Relaxed point defects in ThCaNi4 (P6/mmm)

Each is one defect in a periodic cell, named by the atoms that it adds and removes. Nearby atoms may have rearranged, and its site needn't be the most stable one. Unless it was free, the lattice is the bulk crystal's, which may come from another functional.

One interstitial H atom (Ca3HNi12Th3), relaxed in r2SCAN with the lattice free:
19
Lattice="-6.0008 -3.4646 0 6.0008 -3.4646 0 0 0 7.8406" pbc="T T T"
Ni -0.022 -4.626 1.805
Ni -0.016 -2.32 1.805
Ni 3.985 -2.32 1.805
Ni -2.01 -1.162 1.805
Ni 1.984 -1.172 1.805
Ni -4.017 -2.32 2.073
Ca -1.97 -3.502 3.894
Ca 1.984 -3.421 3.894
H -4.017 -2.32 3.894
Ca -0.063 -0.037 3.894
Ni -4.016 -2.32 5.715
Ni -0.022 -4.626 5.983
Ni -0.016 -2.32 5.983
Ni 3.985 -2.32 5.983
Ni -2.01 -1.162 5.983
Ni 1.984 -1.172 5.983
Th -5.99 -3.46 7.814
Th -2.043 -3.46 7.814
Th 1.984 -3.506 7.814
